Relaxed structures from a DFT study of an interstitial O2 molecule in amorphous In-Ga-Zn oxide (In:Ga:Zn = 4:2:3)

They can include metastable forms and reference structures, such as a clean host or a free molecule. Learned potentials proposed many of the starting structures, and made any amorphous part.

A periodic cell (Ga16In32O98Zn24, charge -2), relaxed in HSE06:
170
Lattice="12.9624 0 0 0 12.9624 0 0 0 12.9624" pbc="T T T"
Zn 4.825 4.219 0.062
In 1.161 5.768 0.2
O 2.4 10.094 0.308
O 12.641 4.45 0.481
Zn 5.307 11.594 0.635
Zn 2.56 1.819 0.704
Zn 1.676 11.911 0.696
O 9.427 12.336 0.675
O 12.716 12.01 0.809
Ga 9.556 1.176 0.944
O 9.691 5.152 0.921
In 6.224 1.744 1.114
O 7.635 7.551 1.078
O 12.508 9.062 1.238
In 9.782 7.32 1.278
In 11.024 10.765 1.331
O 3.014 0.045 1.398
O 11.224 1.7 1.38
O 6.225 3.754 1.395
Zn 5.965 6.633 1.438
O 4.069 7.269 1.381
In 7.508 9.584 1.359
O 0.889 2.113 1.767
Zn 11.351 4.868 1.826
Zn 3.493 9.154 1.763
O 5.298 9.967 1.824
O 9.58 9.383 2.047
O 5.773 12.87 2.006
O 8.217 1.378 2.227
O 1.224 6.344 2.172
In 12.532 0.326 2.522
O 11.231 6.777 2.653
Zn 7.531 12.602 2.942
In 3.11 6.292 3.004
In 0.091 7.976 2.992
O 2.152 8.852 3.134
O 11.028 11.943 3.095
In 3.949 0.147 3.211
Ga 5.936 4.115 3.18
O 4.077 4.403 3.199
O 6.36 5.952 3.208
O 7.563 10.696 3.187
Ga 0.354 3.085 3.304
O 11.834 4.114 3.496
O 5.054 2.02 3.616
Zn 9.165 9.714 4.009
In 5.691 10.219 4.03
Zn 8.591 1.961 4.054
O 0.791 11.898 4.083
O 12.739 1.581 4.196
Ga 3.41 3.006 4.323
O 7.226 3.444 4.342
O 1.714 3.843 4.281
O 3.915 11.302 4.295
O 2.693 1.287 4.369
Zn 11.228 5.774 4.365
O 12.175 9.259 4.391
Zn 1.953 10.351 4.376
Ga 6.674 7.109 4.562
O 8.25 8.072 4.648
O 5.225 8.252 4.553
O 7.506 0.415 4.781
In 11.825 11.296 4.941
O 2.839 6.416 5.016
O 12.867 6.621 5.064
In 5.947 1.655 5.54
In 1.213 0.442 5.594
O 9.606 2.37 5.621
O 9.752 10.825 5.556
Zn 11.508 2.008 5.675
In 1.246 5.242 5.715
O 9.856 5.606 5.689
O 4.5 3.277 5.92
O 6.393 10.905 5.883
Zn 8.079 11.881 5.944
In 8.193 4.287 5.954
In 3.604 8.058 5.959
O 1.833 9.222 6.08
O 12.087 0.115 6.205
O 6.99 6.148 6.161
In 12.87 8.379 6.213
Zn 4.145 11.487 6.381
In 8.945 7.382 6.523
O 12.443 3.646 6.558
O 4.888 0.339 6.818
O 2.299 12.013 6.795
O 7.042 2.663 7.043
O 12.409 10.365 6.973
O 10.892 7.942 7.069
O 1.676 1.741 7.179
Zn 10.954 4.669 7.202
O 4.297 9.618 7.176
O 4.192 3.172 7.325
O 4.377 6.742 7.499
Zn 6.364 9.866 7.521
In 10.385 9.993 7.521
O 8.398 9.284 7.569
In 8.944 1.918 7.737
O 1.74 4.793 7.652
Ga 0.793 3.181 7.826
O 9.205 4.028 7.765
O 8.017 12.868 7.831
Zn 3.453 1.291 7.894
Ga 6.322 6.476 7.956
In 1.282 10.717 7.977
Zn 11.813 12.854 8.097
O 0.313 7.704 8.285
Zn 6.006 12.81 8.373
O 10.777 1.511 8.475
In 3.688 5.011 8.498
O 8.261 6.643 8.454
Ga 6.332 3.081 8.742
O 6.182 8.199 8.69
O 5.907 4.868 8.815
O 10.48 11.597 8.75
O 11.069 5.569 8.942
Ga 11.52 7.363 8.855
In 4.137 8.541 9.024
O 5.808 11.043 9.085
Ga 8.844 12.075 9.282
O 0.257 12.191 9.307
O 5.672 1.499 9.385
Zn 8.99 5.054 9.393
O 0.345 2.718 9.521
O 2.298 9.655 9.492
In 8.306 8.504 9.564
O 10.447 8.76 9.578
O 3.172 0.576 9.728
O 8.001 2.712 9.685
O 3.511 3.589 9.973
O 3.264 6.811 9.994
Zn 11.413 2.23 10.072
In 1.239 7.391 10.145
In 1.243 0.938 10.294
O 8.283 10.663 10.329
Zn 12.026 5.167 10.666
O 12.182 7.203 10.747
O 8.945 0.121 10.846
O 0.982 5.262 10.957
In 6.21 10.257 10.986
In 4.635 1.036 11.143
Ga 7.991 1.674 11.171
Ga 2.251 3.935 11.167
O 8.528 5.236 11.238
O 7.177 8.375 11.243
O 4.387 9.066 11.192
In 2.987 10.739 11.204
O 12.212 0.932 11.392
O 11.062 3.643 11.392
Ga 11.174 8.813 11.357
O 12.918 9.679 11.421
In 12.418 11.777 11.391
O 1.583 12.197 11.676
O 4.698 11.842 11.78
O 1.585 2.394 12.001
Zn 7.507 6.685 12.023
O 10.64 10.7 12.027
Ga 8.913 11.541 12.014
O 6.554 1.1 12.121
In 3.938 7.073 12.063
O 1.748 7.617 12.301
O 9.972 7.937 12.347
Ga 9.523 4.198 12.353
O 5.665 5.971 12.512
O 8.922 2.422 12.621
O 3.046 4.979 12.621
O 7.234 10.919 12.784
O 4.323 2.26 12.911
In 12.546 2.46 12.881
Ga 0.847 9.128 12.95

A periodic cell (Ga16In32O96Zn24), relaxed in r2SCAN:
168
Lattice="12.9624 0 0 0 12.9624 0 0 0 12.9624" pbc="T T T"
Ga 0.83 9.077 0.017
Zn 4.88 4.213 0.053
In 1.233 5.622 0.304
O 2.37 10.082 0.287
Zn 2.679 1.704 0.598
Zn 1.61 11.879 0.658
O 9.572 12.317 0.684
Zn 4.957 11.761 0.797
O 12.69 11.993 0.783
In 6.298 1.682 1.045
O 9.762 5.15 0.964
Ga 9.628 1.137 1.055
O 7.653 7.63 1.076
O 12.959 4.115 1.166
In 9.772 7.368 1.304
O 12.479 9.043 1.264
In 7.474 9.672 1.347
O 3.138 12.802 1.257
O 6.197 3.684 1.429
Zn 5.994 6.722 1.407
O 4.124 7.317 1.354
In 11.041 10.767 1.369
O 11.294 1.72 1.484
Zn 3.495 9.2 1.668
O 1.106 1.826 1.753
O 5.248 10.059 1.825
Zn 11.313 4.832 1.955
O 9.571 9.421 2.118
O 5.596 0.064 2.181
O 1.268 6.317 2.239
O 8.191 1.291 2.263
In 12.669 0.304 2.539
O 11.224 6.794 2.675
Ga 0.434 3.187 2.97
In 0.119 7.95 2.992
Ga 6.017 4.308 3.13
O 6.654 6.019 3.125
In 3.152 6.59 3.099
O 2.263 8.766 3.139
Zn 7.277 12.62 3.087
O 7.482 10.721 3.222
O 11.189 11.937 3.163
O 4.206 4.629 3.321
In 3.509 12.91 3.284
O 11.838 4.116 3.689
O 1.42 12.302 3.839
Zn 9.02 9.738 4.039
In 5.615 10.131 4.037
O 12.849 1.71 4.14
Zn 8.392 1.901 4.09
O 4.046 1.714 4.204
O 1.706 3.809 4.19
O 6.909 3.315 4.402
Zn 11.077 5.897 4.392
O 12.69 9.538 4.361
Zn 1.841 10.277 4.376
O 3.845 11.169 4.397
O 5.098 8.115 4.489
Ga 3.466 3.467 4.583
Ga 6.651 7.107 4.579
O 8.187 8.108 4.714
O 7.269 0.464 4.897
O 12.763 6.74 4.976
Zn 11.424 2.657 5.074
O 2.702 6.396 5.097
In 11.646 11.262 5.056
O 9.545 2.462 5.493
In 1.054 0.522 5.6
In 1.018 5.204 5.595
O 9.636 10.793 5.596
In 5.641 1.755 5.702
O 9.75 5.571 5.685
O 6.326 10.813 5.909
In 8.054 4.246 5.962
Zn 7.939 11.887 5.983
In 3.564 7.992 6.066
O 12.092 0.009 6.158
O 4.314 3.501 6.214
O 6.927 6.117 6.167
O 1.854 9.29 6.181
In 12.9 8.393 6.254
Zn 4.159 11.38 6.409
O 12.414 3.755 6.498
In 8.876 7.355 6.578
O 2.278 12.123 6.846
O 4.819 0.252 6.924
O 1.806 1.868 6.973
O 10.865 7.896 7.035
O 12.334 10.322 7.005
O 7.028 2.594 7.088
Zn 10.874 4.658 7.205
O 4.295 9.56 7.251
O 1.714 4.762 7.502
O 4.367 6.642 7.537
In 9.01 1.86 7.617
O 8.345 9.24 7.62
Zn 6.346 9.828 7.595
In 10.33 9.937 7.624
Ga 0.778 3.179 7.763
O 9.149 3.989 7.753
O 8.025 12.848 7.839
Zn 3.165 0.757 7.87
In 3.756 4.647 7.996
Ga 6.273 6.415 8.006
In 1.253 10.708 7.964
Zn 11.799 12.877 8.068
O 0.288 7.708 8.285
Zn 6.019 12.791 8.419
O 10.787 1.513 8.496
O 8.21 6.568 8.508
O 5.857 4.718 8.718
O 6.158 8.135 8.749
Ga 11.505 7.314 8.836
O 10.512 11.599 8.779
Ga 6.53 3.03 8.866
O 11.036 5.511 8.953
In 4.12 8.479 9.108
O 5.794 11.037 9.129
Ga 8.863 12.072 9.304
O 0.258 12.203 9.261
O 5.701 1.501 9.386
O 0.317 2.645 9.422
Zn 8.988 4.99 9.427
O 2.246 9.651 9.506
In 8.247 8.466 9.627
O 10.415 8.708 9.57
O 3.324 3.483 9.678
O 3.167 0.353 9.761
O 8.145 2.703 9.768
Zn 11.408 2.229 10.104
O 3.144 6.879 10.092
In 1.201 7.657 10.217
In 1.249 0.93 10.321
O 8.291 10.652 10.332
Zn 12.024 5.157 10.635
O 12.17 7.158 10.718
O 9.073 0.1 10.871
In 4.688 0.975 11.108
Ga 2.297 3.943 11.058
In 6.209 10.314 11.079
Ga 8.117 1.63 11.234
O 0.863 5.08 11.235
O 4.382 9.115 11.226
In 2.997 10.795 11.164
O 8.566 5.193 11.287
O 7.142 8.388 11.329
In 12.383 11.73 11.33
O 12.208 0.915 11.386
Ga 11.152 8.76 11.354
O 12.947 9.581 11.383
O 11.191 3.624 11.558
O 1.522 12.173 11.665
O 4.702 11.867 11.838
O 1.651 2.364 11.954
Zn 7.573 6.691 12.048
O 10.664 10.617 12.011
Ga 8.968 11.522 12.031
O 6.636 1.025 12.084
In 3.936 7.058 12.068
O 9.945 7.854 12.323
Ga 9.566 4.167 12.412
O 1.703 7.54 12.414
O 3.127 4.92 12.543
O 5.719 5.96 12.525
O 8.972 2.394 12.723
O 4.396 2.225 12.846
O 7.3 11.018 12.799
In 12.615 2.386 12.898
